Relaxed structures: F-43m ZnSe(110) on I4/mmm Ba4Sb2O(001)

6 cells of ZnSe(110) on 5 of Ba4Sb2O(001), with [1-10] along [2-10]; the film is strained by +4.0% and −1.9% in the plane and −1.2% along its normal. The learned potential PET-MAD placed the film on the substrate, for up to three pairs of terminations. DFT then relaxed up to 6 Å on each side of the interface, with the rest of the substrate held and the rest of the film rigid, and the same atoms of each slab alone.

The interface (60 Ba, 15 O, 30 Sb, 60 Se and 60 Zn atoms), relaxed in r2SCAN+rVV10:
225
Lattice="5.2513 10.5025 0 -10.5025 5.2513 0 0 0 60.48" pbc="T T F"
Ba 0 0.003 7.752
Ba -5.252 5.254 7.752
Ba 0 5.254 7.752
Ba -5.252 10.506 7.752
Ba 0 10.506 7.752
Sb -2.625 2.626 8.318
Sb -7.876 7.878 8.318
Sb -2.625 7.878 8.318
Sb 2.627 7.878 8.318
Sb -2.625 13.129 8.318
O -10.497 5.254 10.387
O -5.246 5.254 10.387
O 0.006 5.254 10.387
O -5.246 10.505 10.387
O 0.005 10.505 10.387
Ba -5.249 2.629 10.738
Ba 0.003 2.629 10.738
Ba -7.879 5.251 10.736
Ba -2.628 5.251 10.736
Ba 2.623 5.251 10.736
Ba -5.249 7.88 10.738
Ba 0.003 7.88 10.738
Ba -2.628 10.502 10.736
Ba 2.623 10.502 10.736
Ba -5.249 13.131 10.738
Sb -2.626 2.626 13.373
Sb -7.877 7.877 13.373
Sb -2.626 7.877 13.373
Sb 2.626 7.877 13.373
Sb -2.626 13.128 13.373
Ba 0 0 13.973
Ba -5.251 5.251 13.973
Ba 0 5.251 13.973
Ba -5.251 10.502 13.973
Ba 0 10.502 13.973
Ba -2.626 2.626 16.872
Ba -7.877 7.877 16.872
Ba -2.626 7.877 16.872
Ba 2.626 7.877 16.872
Ba -2.626 13.128 16.872
Sb 0 0 17.472
Sb -5.251 5.251 17.472
Sb 0 5.251 17.472
Sb -5.251 10.502 17.472
Sb 0 10.502 17.472
Ba -5.251 2.626 19.98
O -2.626 2.626 19.98
Ba 0 2.626 19.98
Ba -7.877 5.251 19.98
Ba -2.626 5.251 19.98
Ba 2.626 5.251 19.98
O -7.877 7.877 19.98
Ba -5.251 7.877 19.98
O -2.626 7.877 19.98
Ba 0 7.877 19.98
O 2.626 7.877 19.98
Ba -2.626 10.502 19.98
Ba 2.626 10.502 19.98
Ba -5.251 13.128 19.98
O -2.626 13.128 19.98
Sb 0 0 22.488
Sb -5.251 5.251 22.488
Sb 0 5.251 22.488
Sb -5.251 10.502 22.488
Sb 0 10.502 22.488
Ba -2.626 2.626 23.088
Ba -7.877 7.877 23.088
Ba -2.626 7.877 23.088
Ba 2.626 7.877 23.088
Ba -2.626 13.128 23.088
Ba 0 0 25.987
Ba -5.251 5.251 25.987
Ba 0 5.251 25.987
Ba -5.251 10.502 25.987
Ba 0 10.502 25.987
Sb -2.626 2.626 26.587
Sb -7.877 7.877 26.587
Sb -2.626 7.877 26.587
Sb 2.626 7.877 26.587
Sb -2.626 13.128 26.587
O -5.253 5.278 28.635
Ba -0.012 2.628 29.062
Ba -5.267 2.688 29.092
Ba -2.659 5.32 29.104
Ba 2.627 5.263 29.105
Ba 0.021 7.884 29.125
Ba 2.643 10.466 29.073
Ba -7.87 5.204 29.158
O 0 5.267 29.223
Ba -5.294 7.789 29.176
Ba -2.603 10.51 29.177
Ba -5.196 13.09 29.159
O -5.261 15.728 29.323
O -5.253 10.4 29.378
O 0.024 10.493 29.354
Sb -2.625 2.73 31.385
Sb 2.676 7.837 31.502
Sb -2.536 13.123 31.511
Sb -8.165 7.762 31.756
Sb -2.698 7.824 31.815
Ba -5.275 10.38 32.134
Ba 0.15 10.554 32.129
Ba 0.125 5.383 32.169
Ba 5.158 10.38 32.168
Ba -5.594 5.214 33.163
Zn -2.425 3.334 33.821
Zn -8.533 7.257 34.439
Zn -2.076 7.699 34.406
Se -8.407 4.746 34.843
Se 0.192 8.699 34.84
Se 2.228 11.742 34.807
Se -1.55 5.247 34.911
Se -6.31 8.165 34.887
Se -4.739 11.619 34.996
Zn -6.68 10.397 35.605
Zn -4.957 13.891 35.559
Zn 0.155 10.926 35.673
Se 0.429 2.306 36.625
Se -4.882 4.929 36.651
Se -3.081 8.367 36.722
Zn -0.248 4.615 36.839
Zn 1.554 8.181 36.79
Zn -1.759 1.226 36.867
Zn -7.098 4.082 36.862
Se 1.98 5.789 36.91
Zn -5.277 7.311 36.921
Zn -3.5 10.727 36.92
Se -1.456 12.064 36.943
Se 3.782 9.279 36.975
Zn -3.677 4.333 38.709
Zn -8.915 6.935 38.726
Se -3.124 1.921 38.794
Se -8.46 4.512 38.836
Se -1.442 5.377 38.829
Zn -1.854 7.795 38.759
Se -6.686 7.97 38.822
Se 0.339 8.905 38.814
Se -4.918 11.435 38.822
Zn -7.127 10.366 38.852
Zn -0.061 11.329 38.854
Zn -5.35 13.833 38.878
Zn -1.864 1.219 40.778
Se 0.331 2.309 40.777
Zn -7.115 3.845 40.778
Zn -0.114 4.72 40.778
Se -4.92 4.935 40.777
Se 2.082 5.81 40.777
Zn -5.365 7.346 40.778
Zn 1.637 8.221 40.778
Se -3.17 8.436 40.777
Se 3.832 9.311 40.777
Zn -3.614 10.846 40.778
Se -1.419 11.937 40.777
Se -3.17 1.872 42.748
Zn -3.614 4.282 42.749
Se -8.421 4.497 42.748
Se -1.419 5.373 42.748
Zn -8.866 6.908 42.749
Zn -1.864 7.783 42.749
Se -6.67 7.998 42.748
Se 0.331 8.873 42.748
Zn -7.115 10.409 42.749
Zn -0.114 11.284 42.749
Se -4.92 11.499 42.748
Zn -5.365 13.91 42.749
Zn -1.864 1.219 44.721
Se 0.331 2.309 44.72
Zn -7.115 3.845 44.721
Zn -0.114 4.72 44.721
Se -4.92 4.935 44.72
Se 2.082 5.81 44.72
Zn -5.365 7.346 44.721
Zn 1.637 8.221 44.721
Se -3.17 8.436 44.72
Se 3.832 9.311 44.72
Zn -3.614 10.846 44.721
Se -1.419 11.937 44.72
Se -3.17 1.872 46.692
Zn -3.614 4.282 46.693
Se -8.421 4.497 46.692
Se -1.419 5.373 46.692
Zn -8.866 6.908 46.693
Zn -1.864 7.783 46.693
Se -6.67 7.998 46.692
Se 0.331 8.873 46.692
Zn -7.115 10.409 46.693
Zn -0.114 11.284 46.693
Se -4.92 11.499 46.692
Zn -5.365 13.91 46.693
Zn -1.852 1.217 48.636
Zn -7.104 3.843 48.636
Zn -0.102 4.718 48.636
Zn -5.353 7.343 48.636
Zn 1.648 8.219 48.636
Zn -3.603 10.844 48.636
Se 0.347 2.304 48.677
Se -4.904 4.93 48.677
Se 2.097 5.805 48.677
Se -3.154 8.431 48.677
Se 3.848 9.306 48.677
Se -1.404 11.931 48.677
Se -3.172 1.876 50.615
Se -8.424 4.501 50.615
Se -1.422 5.376 50.615
Se -6.673 8.002 50.615
Se 0.328 8.877 50.615
Se -4.923 11.503 50.615
Zn -3.621 4.289 50.711
Zn -8.872 6.915 50.711
Zn -1.87 7.79 50.711
Zn -7.122 10.416 50.711
Zn -0.12 11.291 50.711
Zn -5.371 13.916 50.711
Zn -1.491 1.033 52.093
Zn -6.743 3.659 52.093
Zn 0.259 4.534 52.093
Zn -4.992 7.16 52.093
Zn 2.009 8.035 52.093
Zn -3.242 10.66 52.093
Se 0.428 2.262 52.737
Se -4.823 4.887 52.737
Se 2.179 5.763 52.737
Se -3.073 8.388 52.737
Se 3.929 9.263 52.737
Se -1.322 11.889 52.737

The strained slab of F-43m ZnSe(110) alone (60 Se and 60 Zn atoms), relaxed in r2SCAN+rVV10:
120
Lattice="5.2513 10.5025 0 -10.5025 5.2513 0 0 0 32" pbc="T T F"
Se -3.069 1.81 6.997
Se -8.321 4.437 6.998
Se -1.319 5.312 6.999
Se -6.57 7.937 6.998
Se 0.431 8.813 6.998
Se -4.82 11.438 6.998
Zn -3.236 4.082 7.64
Zn -8.487 6.709 7.641
Zn -1.487 7.583 7.643
Zn -6.738 10.208 7.642
Zn 0.264 11.085 7.642
Zn -4.988 13.71 7.642
Zn -1.867 1.213 9.024
Zn -7.119 3.838 9.024
Zn -0.116 4.713 9.024
Zn -5.368 7.337 9.023
Zn 1.634 8.214 9.023
Zn -3.618 10.84 9.024
Se 0.331 2.299 9.12
Se -4.92 4.923 9.12
Se 2.082 5.8 9.121
Se -3.169 8.427 9.121
Se 3.832 9.302 9.12
Se -1.419 11.927 9.121
Se -3.151 1.853 11.058
Zn -3.6 4.266 11.098
Se -8.402 4.479 11.058
Se -1.4 5.353 11.058
Zn -8.851 6.892 11.098
Zn -1.849 7.767 11.099
Se -6.651 7.978 11.057
Se 0.351 8.854 11.057
Zn -7.1 10.392 11.098
Zn -0.099 11.268 11.098
Se -4.901 11.48 11.058
Zn -5.35 13.894 11.098
Zn -1.863 1.207 13.043
Se 0.332 2.297 13.043
Zn -7.115 3.833 13.043
Zn -0.113 4.708 13.043
Se -4.919 4.923 13.043
Se 2.082 5.798 13.043
Zn -5.364 7.333 13.043
Zn 1.637 8.209 13.043
Se -3.169 8.424 13.043
Se 3.833 9.299 13.043
Zn -3.614 10.834 13.043
Se -1.418 11.925 13.043
Se -3.169 1.86 15.014
Zn -3.614 4.27 15.015
Se -8.42 4.485 15.014
Se -1.418 5.361 15.014
Zn -8.865 6.896 15.015
Zn -1.863 7.771 15.015
Se -6.67 7.986 15.014
Se 0.332 8.861 15.014
Zn -7.115 10.397 15.015
Zn -0.113 11.272 15.015
Se -4.919 11.487 15.014
Zn -5.364 13.897 15.015
Zn -1.863 1.207 16.987
Se 0.332 2.297 16.986
Zn -7.115 3.833 16.987
Zn -0.113 4.708 16.987
Se -4.919 4.923 16.986
Se 2.082 5.798 16.986
Zn -5.364 7.333 16.987
Zn 1.637 8.209 16.987
Se -3.169 8.424 16.986
Se 3.833 9.299 16.986
Zn -3.614 10.834 16.987
Se -1.418 11.925 16.986
Se -3.169 1.86 18.958
Zn -3.614 4.27 18.959
Se -8.42 4.485 18.958
Se -1.418 5.361 18.958
Zn -8.865 6.896 18.959
Zn -1.863 7.771 18.959
Se -6.67 7.986 18.958
Se 0.332 8.861 18.958
Zn -7.115 10.397 18.959
Zn -0.113 11.272 18.959
Se -4.919 11.487 18.958
Zn -5.364 13.897 18.959
Zn -1.852 1.205 20.902
Se 0.348 2.292 20.943
Zn -7.103 3.83 20.902
Zn -0.101 4.706 20.902
Se -4.904 4.918 20.943
Se 2.098 5.793 20.943
Zn -5.353 7.331 20.902
Zn 1.649 8.206 20.902
Se -3.153 8.419 20.943
Se 3.848 9.294 20.943
Zn -3.602 10.832 20.902
Se -1.403 11.919 20.943
Se -3.172 1.863 22.881
Se -8.423 4.489 22.881
Se -1.421 5.364 22.881
Se -6.673 7.99 22.881
Se 0.329 8.865 22.881
Se -4.922 11.491 22.881
Zn -3.62 4.277 22.977
Zn -8.871 6.903 22.977
Zn -1.87 7.778 22.977
Zn -7.121 10.403 22.977
Zn -0.119 11.279 22.977
Zn -5.371 13.904 22.977
Zn -1.491 1.021 24.359
Zn -6.742 3.647 24.359
Zn 0.26 4.522 24.359
Zn -4.992 7.147 24.359
Zn 2.01 8.023 24.359
Zn -3.241 10.648 24.359
Se 0.429 2.25 25.003
Se -4.822 4.875 25.003
Se 2.179 5.75 25.003
Se -3.072 8.376 25.003
Se 3.93 9.251 25.003
Se -1.322 11.877 25.003
